Relaxed structures from a DFT study of the etch step (*Si)2(*SiBr)SiBr + HF(g) → (*Si)2(*SiBr)SiF + HBr(g) (HF replacing Br) on Si(100)-(2×1), with one Br on each dimer atom

They can include metastable forms, forms that only their symmetry keeps from distorting, and reference structures, such as a clean host or a free molecule. Many lattices were held, and may come from another functional. Learned potentials proposed many of the starting structures, and made any amorphous part.

A slab (8 Br, 1 F, 17 H and 56 Si atoms), relaxed in r2SCAN+rVV10 with the first 32 atoms held:
82
Lattice="10.8715 0 0 0 10.8715 0 0 0 27.5" pbc="T T F"
H 0.806 0.806 6.004
H 6.24 0.804 6
H 1.912 1.912 6.004
H 7.349 1.914 6
H 3.524 3.524 6.004
H 8.958 3.522 6
H 4.63 4.63 6.004
H 10.067 4.632 6
H 0.804 6.24 6
H 6.242 6.242 6.004
H 1.914 7.349 6
H 7.348 7.348 6.004
H 3.522 8.958 6
H 8.959 8.959 6.004
H 4.632 10.067 6
H 10.066 10.066 6.004
Si 0 0 6.927
Si 5.436 0 6.927
Si 2.718 2.718 6.927
Si 8.154 2.718 6.927
Si 0 5.436 6.927
Si 5.436 5.436 6.927
Si 2.718 8.154 6.927
Si 8.154 8.154 6.927
Si 4.077 1.359 8.286
Si 9.513 1.359 8.286
Si 1.359 4.077 8.286
Si 6.795 4.077 8.286
Si 4.077 6.795 8.286
Si 9.513 6.795 8.286
Si 1.359 9.513 8.286
Si 6.795 9.513 8.286
Si 8.131 0.022 9.642
Si 5.462 2.691 9.639
Si 10.849 2.74 9.64
Si 8.174 5.413 9.641
Si 2.696 5.457 9.639
Si 0.018 8.136 9.642
Si 5.414 8.176 9.64
Si 2.74 10.851 9.64
Si 1.359 1.36 10.918
Si 4.08 4.072 10.909
Si 6.794 6.794 10.918
Si 9.508 9.515 10.924
Si 6.797 1.357 11.08
Si 9.506 4.07 11.073
Si 1.357 6.796 11.068
Si 4.083 9.519 11.072
Si 10.869 0.007 12.241
Si 2.727 2.715 12.232
Si 5.437 5.426 12.232
Si 8.146 8.155 12.244
Si 8.155 2.71 12.483
Si 10.863 5.435 12.456
Si 2.718 8.161 12.455
Si 5.443 10.87 12.482
Si 9.581 1.288 13.742
Si 4.014 1.426 13.725
Si 1.417 4.011 13.693
Si 6.726 4.138 13.725
Si 4.143 6.737 13.693
Si 9.443 6.855 13.711
Si 6.866 9.445 13.743
Si 1.297 9.581 13.707
Si 2.214 0.503 14.928
Si 0.519 2.224 14.927
Si 4.914 3.237 14.932
Si 3.213 4.942 14.884
Si 7.648 5.936 14.93
Si 5.93 7.635 14.927
Si 10.394 8.631 14.922
Si 8.68 10.346 14.953
F 2.815 5.345 16.396
Br 0.102 2.844 17.018
Br 8.154 5.422 17.027
Br 0.153 7.998 16.957
Br 5.321 8.054 17.021
Br 2.72 10.854 17.023
Br 8.163 10.866 17.05
Br 5.332 2.807 17.072
H 2.729 4.878 18.386
Br 2.557 4.725 19.792

A slab (8 Br, 1 F, 17 H and 56 Si atoms), relaxed in r2SCAN+rVV10 with the first 32 atoms held:
82
Lattice="10.8715 0 0 0 10.8715 0 0 0 27.5" pbc="T T F"
H 0.806 0.806 6.004
H 6.24 0.804 6
H 1.912 1.912 6.004
H 7.349 1.914 6
H 3.524 3.524 6.004
H 8.958 3.522 6
H 4.63 4.63 6.004
H 10.067 4.632 6
H 0.804 6.24 6
H 6.242 6.242 6.004
H 1.914 7.349 6
H 7.348 7.348 6.004
H 3.522 8.958 6
H 8.959 8.959 6.004
H 4.632 10.067 6
H 10.066 10.066 6.004
Si 0 0 6.927
Si 5.436 0 6.927
Si 2.718 2.718 6.927
Si 8.154 2.718 6.927
Si 0 5.436 6.927
Si 5.436 5.436 6.927
Si 2.718 8.154 6.927
Si 8.154 8.154 6.927
Si 4.077 1.359 8.286
Si 9.513 1.359 8.286
Si 1.359 4.077 8.286
Si 6.795 4.077 8.286
Si 4.077 6.795 8.286
Si 9.513 6.795 8.286
Si 1.359 9.513 8.286
Si 6.795 9.513 8.286
Si 8.132 0.02 9.64
Si 5.456 2.696 9.639
Si 10.851 2.74 9.641
Si 8.175 5.416 9.639
Si 2.696 5.458 9.64
Si 0.02 8.132 9.64
Si 5.413 8.176 9.64
Si 2.74 10.849 9.639
Si 1.358 1.355 10.918
Si 4.078 4.078 10.917
Si 6.796 6.796 10.915
Si 9.512 9.513 10.92
Si 6.79 1.355 11.071
Si 9.515 4.081 11.071
Si 1.362 6.801 11.072
Si 4.069 9.507 11.073
Si 2.718 2.717 12.232
Si 5.435 5.439 12.236
Si 8.151 8.155 12.238
Si 0.003 10.868 12.242
Si 8.152 2.718 12.457
Si 0.001 5.446 12.467
Si 2.711 8.156 12.481
Si 5.427 10.865 12.465
Si 9.572 1.297 13.702
Si 4.003 1.414 13.715
Si 1.417 4.009 13.708
Si 6.733 4.139 13.701
Si 4.146 6.733 13.727
Si 9.444 6.864 13.721
Si 6.85 9.443 13.717
Si 1.282 9.579 13.742
Si 2.201 0.517 14.94
Si 0.491 2.217 14.915
Si 4.946 3.203 14.912
Si 3.239 4.9 14.893
Si 7.652 5.927 14.918
Si 5.954 7.639 14.938
Si 10.333 8.676 14.936
Si 8.635 10.388 14.916
F 2.686 8.126 15.692
H 2.58 7.49 16.382
Br 8.119 0.075 17.002
Br 5.462 2.719 17.015
Br 10.833 2.751 17.006
Br 2.722 5.356 17.048
Br 8.164 5.377 17.008
Br 2.709 0.121 17.064
Br 5.555 8.145 17.067
Br 10.709 8.178 17.077

A slab (8 Br, 1 F, 17 H and 56 Si atoms), relaxed in r2SCAN+rVV10 with the first 32 atoms held:
82
Lattice="10.8715 0 0 0 10.8715 0 0 0 27.5" pbc="T T F"
H 0.806 0.806 6.004
H 6.24 0.804 6
H 1.912 1.912 6.004
H 7.349 1.914 6
H 3.524 3.524 6.004
H 8.958 3.522 6
H 4.63 4.63 6.004
H 10.067 4.632 6
H 0.804 6.24 6
H 6.242 6.242 6.004
H 1.914 7.349 6
H 7.348 7.348 6.004
H 3.522 8.958 6
H 8.959 8.959 6.004
H 4.632 10.067 6
H 10.066 10.066 6.004
Si 0 0 6.927
Si 5.436 0 6.927
Si 2.718 2.718 6.927
Si 8.154 2.718 6.927
Si 0 5.436 6.927
Si 5.436 5.436 6.927
Si 2.718 8.154 6.927
Si 8.154 8.154 6.927
Si 4.077 1.359 8.286
Si 9.513 1.359 8.286
Si 1.359 4.077 8.286
Si 6.795 4.077 8.286
Si 4.077 6.795 8.286
Si 9.513 6.795 8.286
Si 1.359 9.513 8.286
Si 6.795 9.513 8.286
Si 8.132 0.022 9.64
Si 5.458 2.696 9.64
Si 10.85 2.741 9.641
Si 8.175 5.414 9.64
Si 2.696 5.458 9.64
Si 0.021 8.131 9.64
Si 5.414 8.176 9.64
Si 2.74 10.85 9.64
Si 1.359 1.359 10.917
Si 4.078 4.078 10.918
Si 6.797 6.797 10.916
Si 9.511 9.513 10.918
Si 6.794 1.359 11.074
Si 9.512 4.077 11.073
Si 1.358 6.796 11.073
Si 4.077 9.512 11.074
Si 0 0.001 12.235
Si 2.718 2.719 12.236
Si 5.439 5.436 12.236
Si 8.153 8.154 12.238
Si 5.435 0 12.469
Si 8.153 2.718 12.47
Si 10.87 5.438 12.471
Si 2.716 8.154 12.47
Si 9.578 1.292 13.716
Si 4.008 1.422 13.716
Si 1.419 4.009 13.716
Si 6.731 4.145 13.717
Si 4.145 6.732 13.716
Si 9.445 6.86 13.721
Si 6.861 9.447 13.719
Si 1.29 9.579 13.717
Si 2.212 0.502 14.929
Si 0.503 2.211 14.925
Si 4.936 3.217 14.923
Si 3.227 4.924 14.909
Si 7.647 5.941 14.931
Si 5.94 7.651 14.931
Si 10.365 8.661 14.927
Si 8.656 10.37 14.929
Br 2.723 0.009 17.026
Br 8.145 0.025 17.023
Br 0 2.731 17.023
Br 5.429 2.717 17.027
Br 8.163 5.423 17.026
Br 2.719 5.463 17.023
Br 0.02 8.153 17.021
Br 5.422 8.173 17.024
H 2.809 3.429 18.487
F 2.762 2.893 19.244

A slab (8 Br, 1 F, 17 H and 56 Si atoms), relaxed in r2SCAN+rVV10 with the first 32 atoms held:
82
Lattice="10.8715 0 0 0 10.8715 0 0 0 27.5" pbc="T T F"
H 0.806 0.806 6.004
H 6.24 0.804 6
H 1.912 1.912 6.004
H 7.349 1.914 6
H 3.524 3.524 6.004
H 8.958 3.522 6
H 4.63 4.63 6.004
H 10.067 4.632 6
H 0.804 6.24 6
H 6.242 6.242 6.004
H 1.914 7.349 6
H 7.348 7.348 6.004
H 3.522 8.958 6
H 8.959 8.959 6.004
H 4.632 10.067 6
H 10.066 10.066 6.004
Si 0 0 6.927
Si 5.436 0 6.927
Si 2.718 2.718 6.927
Si 8.154 2.718 6.927
Si 0 5.436 6.927
Si 5.436 5.436 6.927
Si 2.718 8.154 6.927
Si 8.154 8.154 6.927
Si 4.077 1.359 8.286
Si 9.513 1.359 8.286
Si 1.359 4.077 8.286
Si 6.795 4.077 8.286
Si 4.077 6.795 8.286
Si 9.513 6.795 8.286
Si 1.359 9.513 8.286
Si 6.795 9.513 8.286
Si 8.132 0.021 9.639
Si 5.457 2.696 9.639
Si 10.852 2.743 9.64
Si 8.178 5.416 9.638
Si 2.694 5.459 9.644
Si 0.023 8.131 9.644
Si 5.411 8.174 9.64
Si 2.738 10.847 9.638
Si 1.359 1.357 10.914
Si 4.077 4.074 10.917
Si 6.796 6.794 10.914
Si 9.511 9.513 10.919
Si 6.794 1.358 11.069
Si 9.526 4.093 11.073
Si 1.358 6.795 11.083
Si 4.06 9.498 11.074
Si 10.87 0.004 12.236
Si 2.722 2.709 12.236
Si 5.443 5.431 12.234
Si 8.149 8.154 12.237
Si 8.164 2.729 12.447
Si 5.424 10.86 12.448
Si 0.004 5.448 12.494
Si 2.704 8.149 12.495
Si 9.574 1.311 13.699
Si 4.012 1.401 13.707
Si 1.439 4.001 13.725
Si 6.749 4.139 13.704
Si 4.149 6.709 13.724
Si 9.441 6.887 13.739
Si 6.838 9.447 13.7
Si 1.262 9.582 13.737
Si 2.209 0.5 14.925
Si 0.504 2.208 14.923
Si 4.982 3.169 14.907
Si 3.291 4.857 14.908
Si 7.649 5.94 14.924
Si 5.94 7.644 14.922
Si 8.604 10.417 14.899
Si 10.298 8.724 14.959
F 1.336 6.832 15.137
H 1.534 6.63 16.045
Br 8.028 0.117 16.964
Br 5.481 2.678 17.013
Br 10.855 2.724 17.022
Br 8.168 5.412 17.02
Br 5.413 8.157 17.02
Br 2.731 10.847 17.021
Br 2.882 5.262 17.109
Br 10.629 8.392 17.155

A slab (8 Br, 1 F, 17 H and 56 Si atoms), relaxed in r2SCAN+rVV10 with the first 32 atoms held:
82
Lattice="10.8715 0 0 0 10.8715 0 0 0 27.5" pbc="T T F"
H 0.806 0.806 6.004
H 6.24 0.804 6
H 1.912 1.912 6.004
H 7.349 1.914 6
H 3.524 3.524 6.004
H 8.958 3.522 6
H 4.63 4.63 6.004
H 10.067 4.632 6
H 0.804 6.24 6
H 6.242 6.242 6.004
H 1.914 7.349 6
H 7.348 7.348 6.004
H 3.522 8.958 6
H 8.959 8.959 6.004
H 4.632 10.067 6
H 10.066 10.066 6.004
Si 0 0 6.927
Si 5.436 0 6.927
Si 2.718 2.718 6.927
Si 8.154 2.718 6.927
Si 0 5.436 6.927
Si 5.436 5.436 6.927
Si 2.718 8.154 6.927
Si 8.154 8.154 6.927
Si 4.077 1.359 8.286
Si 9.513 1.359 8.286
Si 1.359 4.077 8.286
Si 6.795 4.077 8.286
Si 4.077 6.795 8.286
Si 9.513 6.795 8.286
Si 1.359 9.513 8.286
Si 6.795 9.513 8.286
Si 8.132 0.022 9.64
Si 5.458 2.696 9.641
Si 10.85 2.74 9.64
Si 8.176 5.413 9.641
Si 2.696 5.458 9.64
Si 0.022 8.132 9.64
Si 5.414 8.176 9.64
Si 2.74 10.849 9.641
Si 1.359 1.359 10.916
Si 4.076 4.077 10.917
Si 6.795 6.796 10.917
Si 9.513 9.513 10.916
Si 6.795 1.359 11.074
Si 9.513 4.076 11.075
Si 1.359 6.795 11.074
Si 4.077 9.512 11.074
Si 0 0 12.236
Si 2.718 2.717 12.236
Si 5.436 5.436 12.237
Si 8.156 8.154 12.235
Si 5.436 0 12.47
Si 8.155 2.717 12.47
Si 0 5.436 12.471
Si 2.716 8.156 12.47
Si 9.58 1.292 13.718
Si 4.01 1.423 13.716
Si 1.424 4.008 13.718
Si 6.731 4.143 13.715
Si 4.141 6.731 13.718
Si 9.448 6.862 13.716
Si 6.865 9.449 13.716
Si 1.292 9.58 13.717
Si 2.216 0.502 14.929
Si 0.506 2.209 14.928
Si 4.937 3.217 14.922
Si 3.229 4.925 14.918
Si 7.653 5.938 14.924
Si 5.945 7.646 14.916
Si 10.371 8.657 14.929
Si 8.663 10.365 14.929
Br 8.151 0.007 17.026
Br 5.456 2.702 17.016
Br 10.857 2.721 17.023
Br 2.702 5.402 17.032
Br 8.171 5.437 17.022
Br 0.032 8.147 17.018
Br 5.449 8.182 17.022
Br 2.728 10.844 17.018
H 3.082 7.733 18.218
F 2.786 8.073 19.03

A slab (7 Br, 1 F, 16 H and 56 Si atoms), relaxed in r2SCAN+rVV10 with the first 32 atoms held:
80
Lattice="10.8715 0 0 0 10.8715 0 0 0 27.5" pbc="T T F"
H 0.806 0.806 6.004
H 6.24 0.804 6
H 1.912 1.912 6.004
H 7.349 1.914 6
H 3.524 3.524 6.004
H 8.958 3.522 6
H 4.63 4.63 6.004
H 10.067 4.632 6
H 0.804 6.24 6
H 6.242 6.242 6.004
H 1.914 7.349 6
H 7.348 7.348 6.004
H 3.522 8.958 6
H 8.959 8.959 6.004
H 4.632 10.067 6
H 10.066 10.066 6.004
Si 0 0 6.927
Si 5.436 0 6.927
Si 2.718 2.718 6.927
Si 8.154 2.718 6.927
Si 0 5.436 6.927
Si 5.436 5.436 6.927
Si 2.718 8.154 6.927
Si 8.154 8.154 6.927
Si 4.077 1.359 8.286
Si 9.513 1.359 8.286
Si 1.359 4.077 8.286
Si 6.795 4.077 8.286
Si 4.077 6.795 8.286
Si 9.513 6.795 8.286
Si 1.359 9.513 8.286
Si 6.795 9.513 8.286
Si 8.131 0.022 9.641
Si 5.461 2.692 9.639
Si 10.849 2.74 9.64
Si 8.174 5.413 9.641
Si 2.696 5.457 9.638
Si 0.019 8.134 9.641
Si 5.414 8.176 9.64
Si 2.74 10.851 9.642
Si 1.359 1.362 10.918
Si 4.079 4.073 10.91
Si 6.792 6.794 10.918
Si 9.509 9.515 10.921
Si 6.798 1.357 11.079
Si 9.508 4.071 11.073
Si 1.358 6.796 11.068
Si 4.082 9.517 11.073
Si 10.869 0.007 12.239
Si 2.726 2.719 12.235
Si 5.434 5.428 12.233
Si 8.147 8.155 12.24
Si 8.156 2.711 12.48
Si 10.869 5.433 12.458
Si 2.721 8.157 12.458
Si 5.443 10.869 12.48
Si 9.581 1.289 13.74
Si 4.016 1.426 13.722
Si 1.424 4.016 13.704
Si 6.726 4.137 13.72
Si 4.139 6.729 13.703
Si 9.445 6.854 13.704
Si 6.866 9.444 13.738
Si 1.298 9.581 13.704
Si 2.215 0.503 14.923
Si 0.519 2.223 14.925
Si 4.919 3.234 14.93
Si 3.214 4.94 14.918
Si 7.65 5.936 14.92
Si 5.932 7.635 14.922
Si 10.394 8.631 14.914
Si 8.68 10.345 14.947
F 2.824 5.33 16.424
Br 0.151 8.001 16.95
Br 0.091 2.827 17.02
Br 5.388 2.756 17.05
Br 8.164 5.418 17.015
Br 5.338 8.062 17.019
Br 2.72 10.849 17.019
Br 8.173 10.849 17.05
